Relaxed surfaces of La (P63/mmc)

Miller indices refer to the conventional cell with roughly a = 3.8 Å, c = 12.2 Å. A slab's termination, or an adsorbate's site, needn't be the most stable one. Unless it was free, the lattice is the bulk crystal's, which may come from another functional.

A (0001) slab with O added as an adsorbate (La12O), relaxed in r2SCAN with the first 6 atoms held:
13
Lattice="0 6.5499 0 -5.6724 3.275 0 0 0 24.6669" pbc="T T F"
La -3.782 2.183 6.771
La 0 2.183 6.771
La -1.891 5.458 6.771
La 0 0 9.579
La -1.891 3.275 9.579
La -3.782 6.55 9.579
La -1.89 1.094 12.729
La -3.779 4.366 12.729
La -0.001 4.366 12.829
O -5.671 7.642 15.502
La -1.963 3.233 15.668
La -5.671 3.361 15.664
La -3.706 6.509 15.664

A (0001) slab with O added as an adsorbate (La12O), relaxed in r2SCAN with the first 6 atoms held:
13
Lattice="0 6.5499 0 -5.6724 3.275 0 0 0 24.6669" pbc="T T F"
La 0 0 6.717
La -1.891 3.275 6.717
La -3.782 6.55 6.717
La -1.891 1.092 9.579
La -3.782 4.367 9.579
La 0 4.367 9.579
La -1.893 3.274 12.775
La -3.784 6.549 12.775
La -0.004 6.547 12.879
O -5.667 3.278 15.567
La -3.702 2.143 15.695
La -1.961 5.418 15.697
La -5.667 5.547 15.695

A (0001) slab with O added as an adsorbate (La12O), relaxed in r2SCAN with the first 6 atoms held:
13
Lattice="0 6.5499 0 -5.6724 3.275 0 0 0 24.6669" pbc="T T F"
La -3.782 2.183 6.771
La 0 2.183 6.771
La -1.891 5.458 6.771
La 0 0 9.579
La -1.891 3.275 9.579
La -3.782 6.55 9.579
La 0 4.208 12.635
La -3.668 4.379 12.618
La -2.004 7.654 12.618
La 0 6.535 15.414
La -1.823 3.157 15.844
La -3.849 6.432 15.844
O 0 2.021 16.518

A (10-12) slab (La12), relaxed in r2SCAN:
12
Lattice="3.7816 0 0 0 13.7027 0 0 0 22.3521" pbc="T T F"
La 1.891 2.141 7.899
La 0 5.134 8.419
La 1.891 12.133 8.599
La 1.891 8.444 8.993
La 0 0.605 10.698
La 1.891 3.72 11.176
La 0 10.572 11.176
La 0 6.836 11.654
La 1.891 12.7 13.359
La 1.891 9.011 13.753
La 0 2.307 13.933
La 1.891 5.3 14.453

A (10-12) slab with O added as an adsorbate (La24O), relaxed in r2SCAN with the first 14 atoms held:
25
Lattice="7.5632 0 0 0 13.7027 0 0 0 22.3521" pbc="T T F"
La 1.891 2.141 6.649
La 5.672 2.141 6.649
La 0 5.134 7.169
La 3.782 5.134 7.169
La 1.891 12.133 7.349
La 5.672 12.133 7.349
La 1.891 8.444 7.743
La 5.672 8.444 7.743
La 0 0.605 9.448
La 3.782 0.605 9.448
La 1.891 3.72 9.926
La 5.672 3.72 9.926
La 0 10.572 9.926
La 3.782 10.572 9.926
La 0 6.836 10.396
La 3.782 6.85 10.356
La 1.965 12.603 12.161
La 5.598 12.603 12.161
La 1.91 8.967 12.432
La 5.653 8.967 12.432
La 3.782 2.173 12.592
La 0 2.217 12.862
La 1.872 5.278 13.378
La 5.691 5.278 13.378
O 0 4.23 14.036

A (10-12) slab with O added as an adsorbate (La24O), relaxed in r2SCAN with the first 14 atoms held:
25
Lattice="7.5632 0 0 0 13.7027 0 0 0 22.3521" pbc="T T F"
La 1.891 2.141 6.649
La 5.672 2.141 6.649
La 0 5.134 7.169
La 3.782 5.134 7.169
La 1.891 12.133 7.349
La 5.672 12.133 7.349
La 1.891 8.444 7.743
La 5.672 8.444 7.743
La 0 0.605 9.448
La 3.782 0.605 9.448
La 1.891 3.72 9.926
La 5.672 3.72 9.926
La 0 10.572 9.926
La 3.782 10.572 9.926
La 3.815 6.822 10.411
La 7.521 6.83 10.399
La 5.679 12.537 12.086
La 1.895 12.6 12.122
La 1.885 8.928 12.349
La 5.667 9.05 12.559
La 3.887 2.211 12.814
La 7.467 2.202 12.818
O 1.893 3.231 13.023
La 5.675 5.397 13.133
La 1.889 5.402 13.453

A (10-12) slab with O added as an adsorbate (La24O), relaxed in r2SCAN with the first 14 atoms held:
25
Lattice="7.5632 0 0 0 13.7027 0 0 0 22.3521" pbc="T T F"
La 1.891 2.141 6.649
La 5.672 2.141 6.649
La 0 5.134 7.169
La 3.782 5.134 7.169
La 1.891 12.133 7.349
La 5.672 12.133 7.349
La 1.891 8.444 7.743
La 5.672 8.444 7.743
La 0 0.605 9.448
La 3.782 0.605 9.448
La 1.891 3.72 9.926
La 5.672 3.72 9.926
La 0 10.572 9.926
La 3.782 10.572 9.926
La 3.784 6.821 10.34
La 0 6.773 10.449
La 1.928 8.948 12.429
La 5.634 8.955 12.425
La 1.846 12.696 12.366
La 5.708 12.695 12.351
La 3.78 2.332 12.617
La 7.562 2.323 12.893
O 7.556 0.056 13.101
La 1.984 5.399 13.225
La 5.578 5.404 13.216
